Relaxed surfaces of NbO6Re (P4)

Miller indices refer to the conventional cell with roughly a = 5.2 Å, c = 3.9 Å. A slab's termination, or an adsorbate's site, needn't be the most stable one. Unless it was free, the lattice is the bulk crystal's, which may come from another functional.

A (110) slab (3 Nb, 18 O and 3 Re atoms), relaxed in r2SCAN+rVV10:
24
Lattice="4.0092 0 0 0 7.3805 0 0 0 25.6841" pbc="T T F"
O 3.962 0.424 7.48
O 3.927 5.48 8.713
O 2.018 3.575 8.902
Re 3.651 7.234 9.059
O 1.94 7.266 9.158
Nb 0.257 3.569 9.29
O 3.961 1.776 9.541
O 0.021 7.032 10.925
O 0.158 4.132 11.081
O 0.065 1.969 12.436
Nb 0.32 0 12.842
O 2.092 0 12.842
O 2.065 3.69 12.842
Re 3.769 3.69 12.842
O 0.065 5.412 13.248
O 0.158 3.248 14.604
O 0.021 0.348 14.759
O 3.961 5.605 16.143
Nb 0.257 3.812 16.394
O 1.94 0.115 16.526
Re 3.651 0.146 16.626
O 2.018 3.806 16.782
O 3.927 1.901 16.971
O 3.962 6.956 18.204

A (201) slab (5 Nb, 30 O and 5 Re atoms), relaxed in r2SCAN+rVV10 with the first 16 atoms held:
40
Lattice="5.2188 0 0 0 9.5672 0 0 0 25.9096" pbc="T T F"
Nb 0 0.761 10.844
O 4.13 4.769 11.498
O 3.58 9.488 11.596
O 0 2.245 11.81
O 2.609 6.958 11.764
O 1.639 4.469 11.959
O 1.089 9.188 12.057
Re 2.609 8.389 12.696
Nb 0 4.121 13.031
O 4.13 8.129 13.685
O 3.58 3.281 13.783
O 2.609 0.751 13.951
O 0 5.605 13.997
O 1.639 7.829 14.146
O 1.089 2.981 14.244
Re 2.609 2.182 14.883
O 2.358 1.833 7.069
O 0.298 7.032 7.21
O 2.924 8.915 8.121
Re 2.807 1.009 8.471
Nb 5.146 7.037 8.874
O 4.368 1.557 9.09
O 3.488 6.136 9.339
O 2.624 3.616 9.558
O 0.144 8.714 9.573
O 1.669 1.238 9.79
O 1.068 5.804 9.85
Re 2.606 5.01 10.499
Nb 0.19 7.204 15.337
O 4.189 1.991 15.83
O 3.714 6.514 16.134
O 2.342 3.858 16.175
O 1.822 1.407 16.382
O 1.228 6.273 16.37
O 5.12 8.771 16.434
Nb 0.064 0.959 17.012
Re 3.145 5.114 17.115
O 4.612 4.356 17.505
O 2.428 5.46 18.606
O 4.953 1.108 18.675

A (201) slab (8 Nb, 48 O and 8 Re atoms), relaxed in r2SCAN+rVV10 with the first 24 atoms held:
64
Lattice="5.2188 0 0 0 9.5672 0 0 0 32.4706" pbc="T T F"
Nb 0 4.121 13.031
O 4.13 8.129 13.685
O 3.58 3.281 13.783
O 2.609 0.751 13.951
O 0 5.605 13.997
O 1.639 7.829 14.146
O 1.089 2.981 14.244
Re 2.609 2.182 14.883
Nb 0 7.482 15.218
O 4.13 1.922 15.872
O 3.58 6.641 15.97
O 2.609 4.111 16.138
O 0 8.966 16.184
O 1.639 1.622 16.333
O 1.089 6.341 16.431
Re 2.609 5.543 17.07
Nb 0 1.275 17.405
O 4.13 5.282 18.059
O 3.58 0.434 18.157
O 2.609 7.471 18.325
O 0 2.759 18.371
O 1.639 4.982 18.52
O 1.089 0.134 18.618
Re 2.609 8.903 19.257
O 2.482 0.914 6.9
O 0.424 7.342 7.449
O 3.122 8.233 8.434
Re 2.832 0.362 8.453
Nb 5.055 6.893 8.996
O 4.278 1.146 9.058
O 3.545 5.622 9.142
O 1.548 0.768 9.569
O 1.107 5.579 9.728
O 2.541 3.208 9.826
O 0.009 8.309 10.127
Re 2.587 4.765 10.452
Nb 5.211 0.67 10.944
O 4.09 4.788 11.499
O 3.512 0.089 11.644
O 0.051 2.312 11.645
O 2.578 7.14 11.662
O 1.618 4.538 11.998
O 1.071 9.357 12.227
Re 2.614 8.445 12.749
Nb 5.188 4.599 19.575
O 4.038 8.619 20.266
O 3.52 3.907 20.369
O 2.69 1.348 20.472
O 0.042 6.096 20.536
O 1.554 8.441 20.71
O 0.995 3.375 20.759
Re 2.562 2.756 21.447
Nb 0.164 7.723 21.878
O 4.125 2.592 22.433
O 3.666 6.992 22.603
O 2.194 4.38 22.733
O 1.769 1.882 22.891
O 1.193 6.817 22.947
O 5.004 9.286 22.955
Nb 0.008 1.472 23.533
Re 3.055 5.646 23.633
O 4.511 4.857 24
O 2.407 6.035 25.144
O 4.968 1.608 25.209
